Relaxed structures: Fm-3m K2Se(111) on P-3m1 CaMg2N2(0001)

3 cells of K2Se(111) on 7 of CaMg2N2(0001), with [11-2] along [5-4-10]; the film is strained by −0.3% and −0.3% in the plane and +0.4% along its normal. The learned potential PET-MAD placed the film on the substrate, for up to three pairs of terminations. DFT then relaxed up to 6 Å on each side of the interface, with the rest of the substrate held and the rest of the film rigid, and the same atoms of each slab alone.

The interface (21 Ca, 30 K, 42 Mg, 42 N and 15 Se atoms), relaxed in r2SCAN+rVV10:
150
Lattice="-1.7616 9.1534 0 -7.0463 -6.1023 0 0 0 51.84" pbc="T T F"
Mg -7.046 -2.032 6.779
Mg -3.523 -2.032 6.779
Mg -5.285 1.019 6.779
Mg -1.761 1.019 6.779
Mg -7.046 4.07 6.779
Mg -3.523 4.07 6.779
Mg -1.761 7.121 6.779
N -7.046 -4.067 7.37
N -5.284 -1.016 7.37
N -1.761 -1.016 7.37
N -7.046 2.035 7.37
N -3.522 2.035 7.37
N -5.284 5.086 7.37
N -1.761 5.086 7.37
Ca -5.278 -3.047 8.972
Ca -7.04 0.004 8.972
Ca -3.516 0.004 8.972
Ca -8.801 3.055 8.972
Ca -5.278 3.055 8.972
Ca -1.755 3.055 8.972
Ca -3.516 6.106 8.972
N -7.045 -2.035 10.598
N -3.522 -2.034 10.598
N -5.284 1.017 10.598
N -1.761 1.017 10.598
N -7.045 4.068 10.598
N -3.522 4.068 10.598
N -1.761 7.119 10.598
Mg -7.046 -4.068 11.143
Mg -5.284 -1.017 11.143
Mg -1.761 -1.017 11.143
Mg -7.046 2.034 11.143
Mg -3.522 2.034 11.143
Mg -5.284 5.085 11.143
Mg -1.761 5.085 11.143
Mg -7.046 -2.034 12.832
Mg -3.523 -2.034 12.832
Mg -5.285 1.017 12.832
Mg -1.762 1.017 12.832
Mg -7.046 4.068 12.832
Mg -3.523 4.068 12.832
Mg -1.762 7.119 12.832
N -7.046 -4.068 13.391
N -5.285 -1.017 13.391
N -1.762 -1.017 13.391
N -7.046 2.034 13.391
N -3.523 2.034 13.391
N -5.285 5.085 13.391
N -1.762 5.085 13.391
Ca -5.285 -3.051 15.007
Ca -7.046 0 15.007
Ca -3.523 0 15.007
Ca 0 0 15.007
Ca -5.285 3.051 15.007
Ca -1.762 3.051 15.007
Ca -3.523 6.102 15.007
N -7.046 -2.034 16.624
N -3.523 -2.034 16.624
N -5.285 1.017 16.624
N -1.762 1.017 16.624
N -7.046 4.068 16.624
N -3.523 4.068 16.624
N -1.762 7.119 16.624
Mg -7.046 -4.068 17.182
Mg -5.285 -1.017 17.182
Mg -1.762 -1.017 17.182
Mg -7.046 2.034 17.182
Mg -3.523 2.034 17.182
Mg -5.285 5.085 17.182
Mg -1.762 5.085 17.182
Mg -7.05 -2.027 18.871
Mg -3.527 -2.04 18.872
Mg -5.274 1.016 18.871
Mg -1.737 1.014 18.875
Mg -7.061 4.047 18.875
Mg -3.523 4.07 18.87
Mg -1.773 7.143 18.876
N -7.045 -4.063 19.437
N -5.284 -1.018 19.418
N -1.767 -1.018 19.439
N -7.041 2.029 19.437
N -3.509 2.037 19.439
N -5.29 5.072 19.438
N -1.771 5.096 19.437
Ca -5.308 -3.095 20.985
Ca -7.069 0.04 20.982
Ca -3.471 0.001 20.998
Ca -5.28 3.032 21.038
Ca -1.749 3.063 21.039
Ca -3.54 6.114 21.046
Ca -0.004 0 21.194
N -3.548 -2.054 22.531
N -7.052 -2.003 22.504
N -5.254 1.002 22.523
N -1.746 0.989 22.723
N -7.082 4.069 22.711
N -1.742 7.148 22.709
N -3.521 4.071 22.767
Mg -5.29 -1.022 22.955
Mg -3.525 1.981 23.219
Mg -5.336 5.109 23.211
Mg -1.705 5.116 23.203
Mg -7.073 -3.943 23.305
Mg -1.847 -1.1 23.332
Mg -6.931 1.996 23.297
K -8.745 3.101 25.693
K -3.468 4.119 25.811
K -5.211 -0.949 25.878
Se -7.549 -3.014 26.608
Se -2.276 -1.949 26.608
Se -5.834 2.082 26.63
K -8.172 0.064 27.69
K -2.848 1.085 27.692
K -6.4 5.125 27.692
K -7.562 -2.996 29.895
K -2.283 -1.971 29.894
K -5.81 2.087 29.902
Se -4.631 -4.011 31.004
Se -8.154 0.057 31.004
Se -2.87 1.074 31.004
K -6.98 -6.045 32.111
K -5.218 -0.96 32.111
K -3.457 4.125 32.111
K -4.631 -4.011 34.324
K -8.154 0.057 34.324
K -2.87 1.074 34.324
Se -6.98 -6.045 35.431
Se -5.218 -0.96 35.431
Se -3.457 4.125 35.431
K -7.567 -2.994 36.537
K -2.282 -1.977 36.537
K -5.806 2.091 36.537
K -6.98 -6.045 38.75
K -5.218 -0.96 38.75
K -3.457 4.125 38.75
Se -7.567 -2.994 39.857
Se -2.282 -1.977 39.857
Se -5.806 2.091 39.857
K -4.631 -4.011 40.964
K -8.154 0.057 40.964
K -2.87 1.074 40.964
K -7.563 -2.987 43.151
K -2.278 -1.97 43.151
K -5.801 2.098 43.151
Se -4.63 -4.008 44.289
Se -8.153 0.061 44.289
Se -2.868 1.078 44.289
K -6.982 -6.04 45.374
K -5.22 -0.955 45.374
K -3.458 4.13 45.374

The strained slab of Fm-3m K2Se(111) alone (30 K and 15 Se atoms), relaxed in r2SCAN+rVV10:
45
Lattice="-1.7616 9.1534 0 -7.0463 -6.1023 0 0 0 33.6" pbc="T T F"
K -6.981 -6.043 6.854
K -5.222 -0.957 6.857
K -3.457 4.129 6.857
Se -7.566 -2.996 7.958
Se -2.284 -1.975 7.959
Se -5.809 2.09 7.957
K -8.152 0.056 9.097
K -2.871 1.075 9.095
K -6.39 5.144 9.095
K -7.566 -2.996 11.287
K -5.806 2.09 11.286
K -4.042 7.176 11.286
Se -8.155 0.055 12.376
Se -2.871 1.072 12.376
Se -6.394 5.14 12.376
K -5.219 -0.962 13.482
K -8.743 3.106 13.482
K -3.458 4.123 13.482
K -8.155 0.055 15.696
K -2.871 1.072 15.696
K -6.394 5.14 15.696
Se -5.219 -0.962 16.802
Se -8.743 3.106 16.802
Se -3.458 4.123 16.802
K -7.568 -2.996 17.909
K -5.807 2.089 17.909
K -4.045 7.174 17.909
K -5.219 -0.962 20.122
K -8.743 3.106 20.122
K -3.458 4.123 20.122
Se -7.568 -2.996 21.229
Se -5.807 2.089 21.229
Se -4.045 7.174 21.229
K -8.155 0.055 22.335
K -2.871 1.072 22.335
K -6.394 5.14 22.335
K -7.564 -2.989 24.523
K -2.279 -1.972 24.523
K -5.802 2.096 24.523
Se -4.631 -4.009 25.661
Se -8.154 0.059 25.661
Se -2.869 1.076 25.661
K -6.983 -6.042 26.746
K -5.221 -0.957 26.746
K -3.46 4.128 26.746
